Relaxed structures: BeCu2PbSe4

The Be and Cu atoms of BeCu2PbSe4 were arranged in different patterns on the sites that they share. All patterns used one cell of 16 atoms with 6 of these sites, and the atoms and the lattice relaxed.

BeCu2PbSe4 (Fmm2), relaxed in r2SCAN (VASP):
{"group": "Fmm2", "cell": {"a": 8.021, "b": 8.022, "c": 11.089}, "sites": [["Be", "4a", 0, 0, 0.0002], ["Cu", "8b", 0.25, 0.25, 0.25], ["Pb", "4a", 0, 0, 0.4999], ["Se", "8c", 0, 0.2109, 0.1334], ["Se", "8d", 0.2106, 0, 0.8667]]}

BeCu2PbSe4 (Fmm2), relaxed in PBEsol (VASP):
{"group": "Fmm2", "cell": {"a": 7.963, "b": 7.97, "c": 10.988}, "sites": [["Be", "4a", 0, 0, 0.9999], ["Cu", "8b", 0.25, 0.25, 0.2501], ["Pb", "4a", 0, 0, 0.5002], ["Se", "8c", 0, 0.2092, 0.1345], ["Se", "8d", 0.2094, 0, 0.8654]]}

BeCu2PbSe4 (C2), relaxed in r2SCAN (VASP):
{"group": "C2", "cell": {"a": 7.979, "b": 11.229, "c": 5.642, "beta": 134.99}, "sites": [["Be", "2b", 0, 0.7502, 0.5], ["Cu", "2a", 0, 0.9999, 0], ["Cu", "2b", 0, 0.2497, 0.5], ["Pb", "2a", 0, 0.5001, 0], ["Se", "4c", 0.213, 0.8584, 0.9751], ["Se", "4c", 0.2379, 0.1416, 0.4506]]}

BeCu2PbSe4 (C2), relaxed in PBEsol (VASP):
{"group": "C2", "cell": {"a": 7.903, "b": 11.19, "c": 5.591, "beta": 134.97}, "sites": [["Be", "2b", 0, 0.7502, 0.5], ["Cu", "2a", 0, 0.9999, 0], ["Cu", "2b", 0, 0.2499, 0.5], ["Pb", "2a", 0, 0.5002, 0], ["Se", "4c", 0.2115, 0.8575, 0.9764], ["Se", "4c", 0.2349, 0.1424, 0.4458]]}

BeCu2PbSe4 (Ama2), relaxed in PBEsol (VASP):
{"group": "Ama2", "cell": {"a": 7.861, "b": 7.904, "c": 11.355}, "sites": [["Be", "4a", 0, 0, 0.9993], ["Cu", "4a", 0, 0, 0.4985], ["Cu", "4b", 0.25, 0.2493, 0.7517], ["Pb", "4b", 0.25, 0.2674, 0.2485], ["Se", "4b", 0.25, 0.0393, 0.6068], ["Se", "4b", 0.25, 0.4769, 0.6085], ["Se", "8c", 0.0278, 0.2397, 0.8933]]}

BeCu2PbSe4 (Aem2), relaxed in PBEsol (VASP):
{"group": "Aem2", "cell": {"a": 7.857, "b": 7.842, "c": 11.395}, "sites": [["Be", "4b", 0.5, 0, 0.0059], ["Cu", "4a", 0, 0, 0.4956], ["Cu", "4c", 0.2664, 0.25, 0.7497], ["Pb", "4c", 0.2489, 0.25, 0.2498], ["Se", "4c", 0.0348, 0.25, 0.882], ["Se", "4c", 0.4763, 0.25, 0.9016], ["Se", "8d", 0.2593, 0.0284, 0.6077]]}
